Relaxed structures from a DFT study of the Σ3 (55-7)/(-1-13)[1-10] asymmetric tilt grain boundary in rock-salt MgO

They can include metastable forms and reference structures, such as a clean host or a free molecule. Learned potentials proposed many of the starting structures, and made any amorphous part.

One form of the boundary (72 Mg and 72 O atoms), relaxed in r2SCAN:
144
Lattice="2.9725 0 0 -1.4863 14.7881 0 -1.4863 -1.0206 32.2913" pbc="T T T"
O 0 0 0
Mg 0 8.66 0.192
O 1.486 2.543 0.454
Mg 1.486 11.209 0.598
O 0 5.071 0.851
Mg 0 13.75 1.045
O 1.486 7.621 1.259
Mg 0 1.498 1.504
O 0 10.163 1.693
Mg 1.486 4.029 1.937
O 1.486 12.694 2.074
Mg 0 6.561 2.347
O 1.486 0.454 2.535
Mg 1.486 9.094 2.708
O 0 2.979 3.02
Mg 0 11.673 3.103
O 1.486 5.52 3.372
Mg -1.486 14.246 3.609
O 0 8.085 3.762
Mg 1.486 1.893 4.083
O 1.486 10.666 4.285
Mg 0 4.491 4.445
O 0 13.123 4.553
Mg 1.486 7.092 4.946
O 0 0.865 5.096
Mg 0 9.47 5.211
Mg -1.486 12.274 5.501
O 1.486 3.48 5.645
O 0 5.969 5.824
O 1.486 8.718 6.232
Mg 0 2.24 6.534
Mg 0 14.51 6.562
Mg 1.486 5.189 6.832
O -1.486 13.283 7.095
O 1.486 1.451 7.584
Mg 1.486 9.453 7.978
O 0 10.652 8.417
O 1.486 5.691 8.63
Mg -1.486 12.21 8.794
Mg 0 6.844 9.201
Mg 1.486 2.144 9.327
O 1.486 8.32 9.648
O 0 13.219 9.848
O 0 3.272 9.882
Mg 1.486 4.681 10.359
Mg 0 9.699 10.409
Mg -1.486 14.405 10.517
O 1.486 1.033 11.005
O 0 6.03 11.089
O -1.486 10.909 11.106
Mg 1.486 7.358 11.71
Mg 0 12.228 11.661
Mg 0 2.428 11.753
O 0 8.677 12.308
O 1.486 3.752 12.352
O -1.486 13.609 12.375
Mg 1.486 0.14 12.999
Mg 0 5.105 12.964
Mg -1.486 10.027 12.966
O 0 1.502 13.595
O 1.486 6.444 13.611
O 0 11.362 13.622
Mg 0 7.782 14.239
Mg -1.486 12.695 14.24
Mg 1.486 2.864 14.255
O 0 4.198 14.881
O -1.486 9.121 14.871
O 0 14.055 14.885
Mg 0 0.609 15.518
Mg 1.486 5.545 15.512
Mg 0 10.464 15.505
O 1.486 1.956 16.137
O 0 6.884 16.146
O -1.486 11.811 16.155
Mg 0 3.303 16.786
Mg -1.486 8.223 16.779
Mg 0 13.159 16.773
O 0 -0.287 17.406
O 1.486 4.647 17.421
O 0 9.569 17.41
Mg -1.486 10.904 18.036
Mg 1.486 1.072 18.052
Mg 0 5.986 18.052
O 0 2.406 18.669
O -1.486 7.324 18.68
O 0 12.266 18.696
Mg 1.486 3.74 19.326
Mg 0 8.662 19.327
Mg -1.486 13.627 19.292
O 1.486 0.159 19.917
O -1.486 10.016 19.939
O 0 5.09 19.983
Mg 0 11.34 20.538
Mg 0 1.539 20.63
Mg -1.486 6.41 20.581
O 1.486 2.858 21.186
O 0 7.737 21.202
O -1.486 12.734 21.287
Mg 1.486 -0.637 21.775
Mg 0 4.068 21.883
Mg -1.486 9.086 21.932
O 0 0.548 22.444
O 0 10.496 22.409
O -1.486 5.447 22.644
Mg -1.486 11.624 22.964
Mg 0 6.923 23.09
Mg 1.486 1.558 23.497
O -1.486 8.077 23.661
O 0 3.116 23.874
Mg -1.486 4.315 24.313
O -1.486 12.317 24.707
O 1.486 0.484 25.196
Mg -1.486 8.579 25.459
Mg 0 -0.742 25.729
Mg 0 11.528 25.757
O -1.486 5.05 26.059
O 0 7.799 26.467
O -1.486 10.288 26.646
Mg 1.486 1.493 26.79
Mg 0 4.298 27.08
O 0 12.903 27.195
Mg -1.486 6.676 27.345
O 0 0.645 27.739
Mg 0 9.277 27.846
O -1.486 3.101 28.006
Mg -1.486 11.875 28.209
O 0 5.683 28.529
Mg 1.486 -0.478 28.682
O -1.486 8.247 28.919
Mg 0 2.094 29.188
O 0 10.789 29.272
Mg -1.486 4.673 29.583
O -1.486 13.313 29.756
Mg 0 7.207 29.945
O -1.486 1.073 30.217
Mg -1.486 9.739 30.354
O 0 3.604 30.598
Mg 0 12.27 30.788
O -1.486 6.147 31.032
Mg 0 0.018 31.247
O 0 8.696 31.44
Mg -1.486 2.559 31.694
O -1.486 11.224 31.837
Mg 0 5.108 32.099

One form of the boundary (72 Mg and 72 O atoms), relaxed in r2SCAN:
144
Lattice="2.9725 0 0 -1.4863 14.7881 0 0 -6.3868 32.1097" pbc="T T T"
O 1.486 0 0
Mg 1.486 8.665 0.204
O 0 2.534 0.438
Mg 0 11.208 0.63
O 1.486 5.072 0.836
Mg 1.486 13.744 1.062
O 0 7.623 1.266
Mg 1.486 1.479 1.48
O 1.486 10.167 1.69
Mg 0 4.04 1.896
O 0 12.697 2.101
Mg 1.486 6.574 2.338
O 0 0.44 2.542
Mg 0 9.115 2.72
O 1.486 2.982 2.992
Mg 1.486 11.679 3.167
O 0 5.521 3.338
Mg 1.486 -0.635 3.639
O 1.486 8.103 3.806
Mg 0 1.909 3.983
O 0 10.615 4.225
Mg 1.486 4.521 4.41
O 1.486 13.111 4.648
Mg 0 7.079 4.932
O 1.486 0.898 5.064
Mg 1.486 9.609 5.181
O 0 3.482 5.615
O 1.486 5.96 5.771
Mg 0 12.045 5.788
Mg 0 -0.172 6.242
Mg 1.486 2.316 6.423
O 0 8.6 6.407
Mg 0 5.194 6.902
O 1.486 11.027 6.913
O 1.486 -1.241 7.098
O 0 1.529 7.645
Mg 1.486 9.147 7.57
Mg 1.486 12.63 8.203
O 1.486 5.562 8.418
Mg 1.486 1.916 9.054
Mg 0 6.764 9.11
O 1.486 8.299 9.426
O 1.486 -1.771 9.71
O 0 3.151 9.813
Mg 1.486 4.477 10.191
Mg 0 -0.56 10.418
Mg 0 9.428 10.453
O 1.486 0.843 10.864
O 0 5.902 10.959
O 1.486 10.639 11.041
Mg 0 12.018 11.484
Mg 0 2.239 11.587
Mg 1.486 7.099 11.717
O 0 8.436 12.244
O 0 -1.397 12.253
O 1.486 3.566 12.27
Mg 1.486 -0.063 12.871
Mg 0 4.86 12.873
Mg 1.486 9.831 12.924
O 0 1.29 13.475
O 1.486 6.221 13.543
O 0 11.139 13.533
Mg 0 -2.304 14.122
Mg 1.486 2.643 14.134
Mg 0 7.561 14.196
O 1.486 -0.947 14.776
O 0 3.98 14.791
O 1.486 8.899 14.797
Mg 0 0.389 15.394
Mg 1.486 5.314 15.433
Mg 0 10.259 15.44
O 1.486 1.735 16.031
O 0 -3.193 16.055
O 0 6.666 16.078
Mg 1.486 -1.858 16.67
Mg 0 3.087 16.677
Mg 1.486 8.012 16.716
O 0 -0.497 17.313
O 1.486 4.421 17.319
O 0 9.348 17.334
Mg 1.486 0.84 17.913
Mg 0 5.759 17.976
Mg 1.486 10.706 17.988
O 1.486 -2.738 18.576
O 0 2.18 18.567
O 1.486 7.111 18.634
Mg 0 -1.429 19.186
Mg 1.486 3.541 19.237
Mg 0 8.464 19.239
O 0 4.835 19.84
O 1.486 -0.035 19.865
O 1.486 9.798 19.857
Mg 0 1.302 20.393
Mg 1.486 6.162 20.522
Mg 1.486 -3.617 20.626
O 0 -2.238 21.069
O 1.486 2.5 21.151
O 0 7.558 21.246
Mg 1.486 -1.027 21.657
Mg 1.486 8.961 21.692
Mg 0 3.924 21.919
O 1.486 5.251 22.296
O 0 10.172 22.4
O 0 0.102 22.683
Mg 1.486 1.637 22.999
Mg 0 6.485 23.056
O 0 2.839 23.691
Mg 0 -4.229 23.906
Mg 0 -0.746 24.539
O 1.486 6.873 24.465
O 0 9.642 25.012
O 0 -2.625 25.196
Mg 1.486 3.207 25.208
O 1.486 -0.198 25.702
Mg 0 6.085 25.687
Mg 1.486 8.574 25.868
Mg 1.486 -3.643 26.321
O 0 2.442 26.338
O 1.486 4.919 26.495
Mg 0 -1.208 26.928
O 0 7.504 27.045
Mg 1.486 1.323 27.178
O 0 -4.709 27.462
Mg 0 3.88 27.699
O 1.486 -2.214 27.885
Mg 1.486 6.493 28.126
O 0 0.298 28.304
Mg 0 9.036 28.471
O 1.486 2.88 28.771
Mg 0 -3.277 28.943
O 0 5.419 29.118
Mg 1.486 -0.714 29.39
O 1.486 7.962 29.568
Mg 0 1.827 29.771
O 1.486 -4.296 30.008
Mg 1.486 4.361 30.213
O 0 -1.765 30.42
Mg 0 6.922 30.629
O 1.486 0.778 30.843
Mg 0 -5.343 31.048
O 0 3.329 31.273
Mg 1.486 -2.807 31.48
O 1.486 5.867 31.671
Mg 0 -0.263 31.906

One form of the boundary (75 Mg and 75 O atoms), relaxed in r2SCAN:
150
Lattice="2.9725 0 0 -1.4863 14.7881 0 -1.4863 1.1882 33.4007" pbc="T T T"
Mg -0.743 7.394 0
O 0.743 1.268 0.19
Mg 0.743 9.926 0.434
O 2.229 3.817 0.626
Mg -0.743 12.465 0.85
O 0.743 6.355 1.07
Mg 2.229 0.232 1.265
O -0.743 8.874 1.475
Mg 0.743 2.767 1.674
O 0.743 11.425 1.901
Mg 2.229 5.307 2.108
O -0.743 13.976 2.352
Mg 0.743 7.843 2.548
O 2.229 1.719 2.7
Mg -0.743 10.365 2.986
O 0.743 4.286 3.159
Mg 0.743 12.908 3.353
O -0.743 6.772 3.657
Mg 0.743 0.716 3.808
O 0.743 9.309 3.985
Mg 2.229 3.21 4.195
O -0.743 11.894 4.411
Mg 0.743 5.717 4.658
O 0.743 14.482 4.959
O 0.743 2.227 5.141
Mg -0.743 8.314 5.08
Mg 0.743 10.867 5.609
O 2.229 4.626 5.781
Mg -0.743 13.299 5.81
O 0.743 7.232 6.271
Mg 2.229 1.273 6.393
O -0.743 9.758 6.42
Mg 0.743 3.623 6.899
O 0.743 12.517 6.971
Mg -0.743 6.094 7.126
O 0.743 1.758 7.615
Mg 0.743 8.976 7.611
O 0.743 5.178 8.275
Mg -0.743 12.985 8.469
O -0.743 9.247 9.043
O 0.743 14.195 9.127
Mg 0.743 0.892 9.439
Mg -0.743 5.645 9.772
Mg 0.743 10.478 9.846
O -0.743 11.851 10.206
O 2.229 2.005 10.417
O 0.743 6.868 10.431
Mg -0.743 8.211 10.889
Mg 0.743 13.292 10.962
Mg 0.743 3.183 11.067
O -0.743 4.608 11.517
O 0.743 9.592 11.622
O -0.743 14.487 11.695
Mg 2.229 1.018 12.237
Mg 0.743 5.996 12.265
Mg -0.743 10.929 12.291
O 0.743 2.4 12.938
O -0.743 7.322 12.9
O 0.743 12.239 12.866
Mg 0.743 8.658 13.511
Mg -0.743 13.603 13.529
Mg -0.743 3.715 13.551
O 0.743 5.074 14.136
O -0.743 10.007 14.162
O 0.743 14.934 14.187
Mg 0.743 1.481 14.803
Mg -0.743 6.429 14.795
Mg 0.743 11.351 14.799
O -0.743 2.844 15.447
O 0.743 7.765 15.431
O -0.743 12.684 15.424
Mg 0.743 4.177 16.072
Mg -0.743 9.106 16.064
Mg 0.743 14.04 16.063
O 0.743 0.594 16.7
O -0.743 5.526 16.693
O 0.743 10.45 16.708
Mg -0.743 1.936 17.337
Mg 0.743 6.87 17.337
Mg -0.743 11.799 17.329
O 0.743 3.292 17.977
O -0.743 8.211 17.969
O 0.743 13.132 17.954
Mg -0.743 4.625 18.601
Mg 0.743 9.547 18.606
Mg -0.743 14.495 18.597
O -0.743 1.042 19.213
O 0.743 5.969 19.239
O -0.743 10.902 19.265
Mg 0.743 12.261 19.85
Mg 0.743 2.374 19.872
Mg -0.743 7.318 19.889
O -0.743 3.738 20.535
O 0.743 8.655 20.5
O -0.743 13.576 20.462
Mg 0.743 5.047 21.11
Mg -0.743 9.981 21.136
Mg -2.229 14.958 21.164
O 0.743 1.489 21.706
O -0.743 6.385 21.779
O 0.743 11.368 21.884
Mg -0.743 12.793 22.333
Mg -0.743 2.684 22.439
Mg 0.743 7.765 22.512
O -0.743 9.108 22.97
O -2.229 13.971 22.983
O 0.743 4.125 23.195
Mg -0.743 5.498 23.555
Mg 0.743 10.332 23.628
Mg -0.743 15.084 23.962
O -0.743 1.781 24.274
O 0.743 6.729 24.357
Mg 0.743 2.991 24.932
O -0.743 10.799 25.126
Mg -0.743 7 25.79
O -0.743 14.218 25.786
Mg 0.743 9.882 26.275
O -0.743 3.46 26.429
Mg -0.743 12.354 26.502
O 0.743 6.218 26.981
Mg -2.229 14.703 27.007
O -0.743 8.744 27.13
Mg 0.743 2.678 27.591
O -2.229 11.35 27.62
Mg -0.743 5.109 27.792
Mg 0.743 7.662 28.321
O -0.743 13.75 28.26
O -0.743 1.495 28.441
Mg -0.743 10.26 28.743
O 0.743 4.082 28.99
Mg -2.229 12.766 29.205
O -0.743 6.667 29.416
Mg -0.743 15.261 29.593
O 0.743 9.205 29.744
Mg -0.743 3.068 30.048
O -0.743 11.691 30.242
Mg 0.743 5.611 30.414
O -2.229 14.257 30.7
Mg -0.743 8.133 30.853
O 0.743 2 31.048
Mg -2.229 10.669 31.293
O -0.743 4.551 31.5
Mg -0.743 13.21 31.727
O 0.743 7.103 31.925
Mg -2.229 15.744 32.135
O -0.743 9.621 32.331
Mg 0.743 3.511 32.55
O -2.229 12.159 32.775
Mg -0.743 6.05 32.967
O -0.743 14.708 33.211
